Relaxed surfaces of CsSbS6 (Pmn21)

Miller indices refer to the conventional cell with roughly a = 7.7 Å, b = 8.3 Å, c = 7.5 Å. A slab's termination, or an adsorbate's site, needn't be the most stable one. Unless it was free, the lattice is the bulk crystal's, which may come from another functional.

A (122) slab (14 Cs, 84 S and 14 Sb atoms), relaxed in r2SCAN+rVV10 with the first 46 atoms held:
112
Lattice="11.2971 0 0 -5.0294 16.2171 0 0 0 38.3212" pbc="T T F"
Cs 0.797 0.335 15.531
S 3.907 2.45 15.633
Sb 2.393 4.467 15.74
S 6.435 4.503 15.838
S 5.32 6.236 15.837
S -1.116 8.533 15.771
S 2.655 8.651 16.091
S 3.828 14.883 16.363
S 2.181 10.582 16.63
S 7.187 12.924 16.685
S 5.32 3.186 16.963
S -1.122 15.011 16.983
Sb 8.23 0.957 17.215
Cs -1.275 5.013 17.22
S 3.828 11.227 17.713
S 2.181 7.532 17.755
Cs 7.064 9.416 18.164
S -1.122 11.531 18.267
S 10.181 1.396 18.404
Sb -2.636 13.547 18.374
S 1.405 13.583 18.471
S 0.29 15.316 18.471
S 2.655 1.514 18.725
S 3.828 7.746 18.997
S 2.181 3.446 19.263
S 7.187 5.788 19.319
S -1.122 7.875 19.616
S 0.29 12.266 19.597
Sb 3.201 10.038 19.849
Cs 4.993 14.094 19.854
S 3.828 4.09 20.346
S 2.181 0.395 20.389
Cs 7.064 2.279 20.798
S -1.122 4.394 20.901
Sb 8.661 6.411 21.007
S 5.151 10.476 21.038
S 1.405 6.447 21.105
S 0.29 8.18 21.105
S -2.375 10.595 21.358
S 3.828 0.609 21.631
S -2.849 12.526 21.897
S 2.158 14.868 21.952
S 10.175 0.738 22.25
S 0.29 5.129 22.23
Sb 3.201 2.901 22.483
Cs 4.993 6.957 22.487
S -1.406 14.465 7.353
S 3.238 0.222 7.759
S -2.938 13.4 8.216
S 3.815 0.458 9.735
S -2.447 13.184 10.213
S 8.066 6.694 10.617
Cs 0.956 14.02 10.809
S 7.662 8.658 11.053
Sb -3.068 15.484 11.056
S 4.32 13.1 11.802
S 7.449 5.6 12.249
Cs 4.236 2.944 12.291
S -2.117 9.258 12.335
S 1.406 11.049 12.552
S 6.006 13.693 12.837
S 7.168 11.982 12.881
Cs 0.922 7.555 13.047
S -1.72 15.519 12.951
S 2.832 15.919 13.39
S 4.799 9.768 13.458
S 8.984 5.772 13.63
Sb 3.276 11.767 13.743
S 7.438 1.667 13.851
S 1.051 3.837 13.951
S 3.912 5.928 14.35
Sb 8.325 8.102 14.429
S 6.314 10.839 14.376
Cs -1.063 12.159 14.786
S 2.225 14.83 15.033
S 8.969 2.198 15.128
S -1.183 13.189 22.938
S -2.866 9.487 23.024
Cs 2.014 11.339 23.233
S 5.128 13.436 23.445
S 5.175 3.402 23.586
S -3.615 15.459 23.643
Sb 3.656 15.456 23.643
S 0.319 0.989 23.726
S 8.83 3.465 23.959
S -1.228 9.75 24.255
S 8.269 5.385 24.464
S 2.106 7.843 24.546
S 6.596 14.111 24.749
S 5.02 9.88 24.881
Cs 0.005 16.123 25.104
Sb -1.652 12.076 25.194
S 8.386 2.37 25.649
S -1.482 5.986 25.704
Cs 1.854 4.331 25.888
S 0.472 12.237 26.101
S 4.994 6.447 26.199
S 7.582 8.45 26.297
Sb 3.514 8.464 26.288
S 6.512 10.22 26.271
S 2.109 0.98 26.725
S 10.063 2.479 26.849
S 6.481 7.146 27.456
Cs -0.21 8.836 27.519
S 5.176 2.498 27.629
Sb 9.418 4.723 27.87
S -0.667 15.134 28.401
S 7.371 0.259 28.58
S 0.154 5.533 28.632
Sb 3.295 1.184 28.703
S 6.715 2.167 28.976
S 1.033 15.236 29.572

A (320) slab (10 Cs, 60 S and 10 Sb atoms), relaxed in r2SCAN+rVV10 with the first 34 atoms held:
80
Lattice="7.5378 0 0 0 29.4741 0 0 0 29.3702" pbc="T T F"
S 6.585 19.144 12.493
S 2.816 20.147 12.534
S 6.409 11.9 12.795
S 0.119 15.336 12.89
Sb 4.245 7.583 13.122
S 2.816 10.692 13.146
Cs 4.098 14.805 13.21
S 2.64 18.269 13.397
S 5.395 29.07 13.495
S 1.626 21.355 13.704
S 6.409 2.681 13.801
Cs 0.33 6.145 13.989
S 6.585 10.259 14.052
Sb 0.476 13.367 14.077
S 3.888 5.615 14.308
S 2.64 9.051 14.403
S 6.585 0.803 14.665
S 2.816 1.806 14.705
S 6.409 23.033 14.967
S 0.119 26.469 15.062
Sb 4.245 18.717 15.293
S 2.816 21.825 15.318
Cs 4.098 25.939 15.382
S 2.64 29.403 15.569
S 5.395 10.729 15.667
S 1.626 3.014 15.875
S 6.409 13.815 15.973
Cs 0.33 17.279 16.16
S 6.585 21.392 16.224
Sb 0.476 24.501 16.249
S 3.888 16.748 16.48
S 2.64 20.184 16.575
S 6.585 11.937 16.837
S 2.816 12.94 16.877
S 2.097 27.123 7.519
S 6.241 19.315 8.358
S 0.978 28.438 8.625
S 2.543 25.574 8.82
S 0.403 22.674 8.867
Cs 4.262 22.354 9.27
S 6.323 17.632 9.567
Sb 0.574 20.487 9.595
S 2.357 29.435 9.795
Sb 4.349 26.67 10.217
S 2.82 9.005 10.335
S 6.259 0.788 10.578
S 0.111 4.291 10.887
Cs 4.047 3.677 11.216
S 2.641 7.139 11.229
S 5.279 18.093 11.273
S 2.729 28.186 11.402
S 1.666 10.246 11.495
S 6.691 21.003 11.599
Sb 0.408 2.212 11.849
Cs 0.537 24.852 11.791
S 4.366 24.956 11.81
S 6.532 28.642 11.838
Sb 4.176 0.398 17.521
S 2.763 3.442 17.533
S 0.598 7.128 17.56
Cs 4.306 7.232 17.579
S 2.922 11.081 17.771
S 5.435 21.838 17.875
S 6.498 3.898 17.968
S 1.51 13.991 18.097
S 6.41 24.945 18.142
Cs 0.278 28.407 18.154
S 3.88 27.793 18.483
S 2.49 1.821 18.793
S 6.589 23.079 19.035
Sb 0.58 5.414 19.153
S 6.126 2.649 19.575
Sb 4.342 11.597 19.775
S 2.554 14.452 19.803
Cs 0.493 9.73 20.1
S 4.172 9.41 20.503
S 6.312 6.51 20.55
S 4.747 3.646 20.746
S 2.472 12.769 21.012
S 5.866 4.961 21.851

A (320) slab (16 Cs, 96 S and 16 Sb atoms), relaxed in r2SCAN+rVV10 with the first 32 atoms held:
128
Lattice="7.5378 0 0 0 29.4741 0 0 0 35.8855" pbc="T T F"
S 1.626 3.014 15.875
S 6.409 13.815 15.973
Cs 0.33 17.279 16.16
S 6.585 21.392 16.224
Sb 0.476 24.501 16.249
S 3.888 16.748 16.48
S 2.64 20.184 16.575
S 6.585 11.937 16.837
S 2.816 12.94 16.877
S 6.409 4.693 17.139
S 0.119 8.129 17.234
Sb 4.245 0.377 17.465
S 2.816 3.485 17.49
Cs 4.098 7.598 17.553
S 2.64 11.062 17.741
S 5.395 21.863 17.838
S 1.626 14.148 18.047
S 6.409 24.948 18.145
Cs 0.33 28.412 18.332
S 6.585 3.052 18.396
Sb 0.476 6.16 18.42
S 2.64 1.844 18.747
S 3.888 27.882 18.652
S 6.585 23.071 19.008
S 2.816 24.074 19.049
S 6.409 15.826 19.311
S 0.119 19.262 19.406
Sb 4.245 11.51 19.637
S 2.816 14.618 19.662
Cs 4.098 18.732 19.725
S 2.64 22.196 19.913
S 5.395 3.522 20.01
S 1.776 26.597 7.537
S 6.122 19.359 8.423
S 0.68 27.989 8.57
S 2.286 25.134 8.913
S 5.519 17.46 8.953
S 2.087 29.1 9.596
S 2.057 8.532 9.832
S 0.576 22.038 9.773
Cs 4.268 22.023 9.841
Sb 0.441 19.753 10.12
Sb 4.127 26.393 10.147
S 6.163 0.664 10.628
S 4.447 17.672 10.698
S 0.936 9.836 10.95
S 2.511 6.963 11.108
S 2.532 27.97 11.27
S 0.507 3.879 11.398
Cs 4.266 3.681 11.668
S 6.18 28.373 11.691
Cs 0.433 24.858 11.939
S 4.275 24.887 11.936
Sb 0.526 1.658 12.04
S 2.308 10.828 12.129
S 6.424 19.912 12.111
S 5.902 17.914 12.158
Sb 4.3 8.071 12.521
S 2.671 20.152 12.553
S 6.24 11.845 12.792
S 0.373 15.254 13.046
Cs 4.112 14.843 13.304
S 2.373 18.298 13.413
S 5.063 28.746 13.39
S 2.676 9.562 13.725
S 1.624 21.479 13.738
S 6.574 2.075 14.037
Cs 0.509 6.358 14.052
S 4.351 6.36 14.116
S 6.424 10.228 14.069
Sb 0.453 13.194 14.082
S 6.433 0.111 14.681
S 2.803 1.789 14.707
S 6.388 23.032 14.957
S 0.179 26.519 15.144
Sb 4.149 18.68 15.205
S 2.872 21.834 15.336
Cs 4.099 25.893 15.417
S 2.606 29.398 15.584
S 5.319 10.743 15.732
S 1.55 25.268 20.153
S 6.375 6.613 20.301
Cs 0.33 10.117 20.468
S 6.641 14.177 20.549
S 3.948 9.492 20.741
Sb 0.38 17.331 20.681
S 2.62 12.979 20.929
S 6.572 4.748 21.178
S 2.664 6.426 21.205
S 0.582 0.177 21.77
Cs 4.278 0.178 21.834
S 2.805 4.462 21.848
Sb 4.222 22.817 21.803
S 2.655 25.782 21.817
S 5.393 14.532 22.147
S 6.445 26.449 22.16
S 1.294 7.265 22.496
S 6.142 17.713 22.472
Cs 0.343 21.168 22.581
S 4.142 20.757 22.84
S 2.472 24.166 23.093
S 6.44 15.859 23.332
Sb 0.531 27.939 23.365
S 2.134 18.096 23.728
Sb 4.295 4.879 23.846
S 2.655 16.099 23.774
S 6.077 25.182 23.756
S 0.506 11.124 23.95
Cs 4.202 11.153 23.947
Cs 0.497 2.856 24.218
S 2.411 7.638 24.194
S 4.276 2.658 24.487
S 6.301 8.041 24.616
S 6.28 29.048 24.777
S 4.705 26.174 24.936
S 0.678 18.339 25.187
S 2.394 5.873 25.258
Sb 0.359 9.618 25.738
Sb 4.21 16.258 25.765
Cs 0.499 13.988 26.044
S 4.345 13.973 26.113
S 5.826 27.479 26.053
S 5.856 6.911 26.289
S 1.75 18.551 26.932
S 6.055 10.876 26.972
S 4.449 8.021 27.316
S 2.353 16.651 27.462
S 5.545 9.414 28.348
